Relaxed structures: In0.1875Al0.8125Sb/Al0.875Ga0.125Sb on InAs0.6875Sb0.3125(001)

Each layer is strained to the substrate's lattice, and an alloy is one quasirandom cell.

Bulk In0.1875Al0.8125Sb, strained in its (001) plane (In0.1875Al0.8125Sb), relaxed in r2SCAN+rVV10:
{"group": "Pmm2", "cell": {"a": 8.802, "b": 8.802, "c": 12.471}, "sites": [["Al", "1b", 0, 0.5, 0.0622], ["Al", "1c", 0.5, 0, 0.0626], ["Al", "1c", 0.5, 0, 0.5628], ["Al", "1d", 0.5, 0.5, 0.0627], ["Al", "1d", 0.5, 0.5, 0.5623], ["Al", "4i", 0.2544, 0.2513, 0.8143], ["Al", "4i", 0.255, 0.2518, 0.3108], ["In", "1a", 0, 0, 0.0624], ["In", "1a", 0, 0, 0.5629], ["In", "1b", 0, 0.5, 0.5627], ["Sb", "2e", 0.2594, 0, 0.6934], ["Sb", "2e", 0.2606, 0, 0.1917], ["Sb", "2f", 0.2512, 0.5, 0.1857], ["Sb", "2f", 0.2607, 0.5, 0.6918], ["Sb", "2g", 0, 0.25, 0.4254], ["Sb", "2g", 0, 0.2594, 0.9317], ["Sb", "2h", 0.5, 0.25, 0.9408], ["Sb", "2h", 0.5, 0.2511, 0.4392]]}

A superlattice of the two layers (41 Al, 3 Ga, 4 In and 48 Sb atoms), relaxed in r2SCAN:
96
Lattice="8.8021 0 0 0 8.8021 0 0 0 36.993" pbc="T T T"
In 0.001 0 0.813
Al 4.401 0 0.771
Al 0.001 4.401 0.813
Al 4.401 4.401 0.775
Sb 2.223 4.401 2.332
Sb 6.58 4.401 2.331
Sb 2.307 0 2.404
Sb 6.495 0 2.403
Al 2.25 2.216 3.892
Al 6.552 2.216 3.891
Al 2.25 6.586 3.891
Al 6.552 6.586 3.891
Sb 0 2.201 5.317
Sb 0 6.602 5.316
Sb 4.401 2.21 5.499
Sb 4.401 6.592 5.499
In 0 0 7.036
Al 4.401 0 7.039
In 0 4.401 7.035
Al 4.401 4.401 7.034
Sb 2.296 4.401 8.65
Sb 6.506 4.401 8.65
Sb 2.286 0 8.667
Sb 6.517 0 8.667
Al 2.244 2.211 10.178
Al 6.558 2.211 10.178
Al 2.244 6.591 10.178
Al 6.558 6.591 10.178
Sb 0 2.281 11.633
Sb 0 6.522 11.633
Sb 4.401 2.2 11.768
Sb 4.401 6.602 11.768
In 0 0 13.267
Al 4.401 0 13.297
Al 0 4.401 13.253
Al 4.401 4.401 13.293
Sb 2.192 4.401 14.81
Sb 6.61 4.401 14.81
Sb 2.28 0 14.899
Sb 6.522 0 14.899
Al 2.211 2.224 16.378
Al 6.591 2.224 16.378
Al 2.211 6.579 16.378
Al 6.591 6.579 16.379
Sb 0 2.203 17.891
Sb 4.401 2.228 17.92
Sb 0 6.599 17.892
Sb 4.401 6.575 17.921
Al 0 0.001 19.418
Al 4.401 0.001 19.423
Al 0 4.401 19.423
Ga 4.401 4.401 19.458
Sb 6.603 0 20.95
Sb 2.199 0.002 20.952
Sb 2.199 4.4 20.961
Sb 6.603 4.401 20.96
Al 2.2 2.199 22.488
Al 6.602 2.199 22.483
Al 2.2 6.603 22.482
Al 6.602 6.603 22.482
Sb 4.404 2.2 24.014
Sb 8.799 2.2 24.016
Sb 0 6.602 24.011
Sb 4.401 6.602 24.008
Al 4.403 4.404 25.54
Al 8.8 4.404 25.541
Al 4.403 8.799 25.541
Al 8.8 8.799 25.543
Sb 2.202 0 27.065
Sb 2.201 4.401 27.065
Sb 6.601 4.408 27.072
Sb 6.6 8.795 27.072
Al 2.201 2.201 28.593
Al 6.601 2.201 28.595
Al 2.2 6.601 28.591
Ga 6.6 6.601 28.595
Sb 0 2.198 30.119
Sb 4.401 2.199 30.117
Sb 4.407 6.603 30.112
Sb 8.795 6.604 30.114
Ga 4.404 4.403 31.614
Al 8.799 4.402 31.637
Al 8.799 8.8 31.649
Al 4.405 8.801 31.652
Sb 2.222 4.404 33.139
Sb 6.58 4.401 33.145
Sb 6.604 0 33.185
Sb 2.199 8.799 33.179
Al 2.215 2.217 34.684
Al 6.587 2.217 34.69
Al 2.216 6.585 34.689
Al 6.586 6.585 34.691
Sb 4.4 2.202 36.237
Sb 0.001 2.29 36.182
Sb 0 6.512 36.183
Sb 4.401 6.6 36.238
